Relaxed structures: Mn2FeGaN

In Mn2FeGaN, one Mn atom in 12 was replaced by V, Ni or Cd. All runs used one cell of 30 atoms, in which the atoms and the lattice relaxed.

Mn2FeGaN (P4/mmm), spin-polarized, relaxed in PBEsol:
{"group": "P4/mmm", "cell": {"a": 3.71, "c": 3.714}, "sites": [["Fe", "1a", 0, 0, 0], ["Ga", "1c", 0.5, 0.5, 0], ["Mn", "2e", 0, 0.5, 0.5], ["N", "1b", 0, 0, 0.5]]}

V substituting for Mn in Mn2FeGaN (P4/mmm), 1 in 12, spin-polarized, relaxed in PBEsol:
{"group": "C2/m", "cell": {"a": 10.51, "b": 7.469, "c": 8.318, "beta": 108.6}, "sites": [["Fe", "4f", 0.25, 0.25, 0.5], ["Fe", "8j", 0.0826, 0.2484, 0.8318], ["Ga", "4i", 0.0834, 0, 0.3332], ["Ga", "4i", 0.0842, 0.5, 0.3368], ["Ga", "4i", 0.2475, 0, 0.9994], ["Mn", "2a", 0, 0, 0], ["Mn", "4h", 0, 0.2467, 0.5], ["Mn", "4i", 0.1638, 0.5, 0.6632], ["Mn", "4i", 0.1681, 0, 0.6635], ["Mn", "8j", 0.167, 0.2478, 0.1669], ["N", "4g", 0, 0.2471, 0], ["N", "8j", 0.1667, 0.2498, 0.6669], ["V", "2b", 0, 0.5, 0]]}
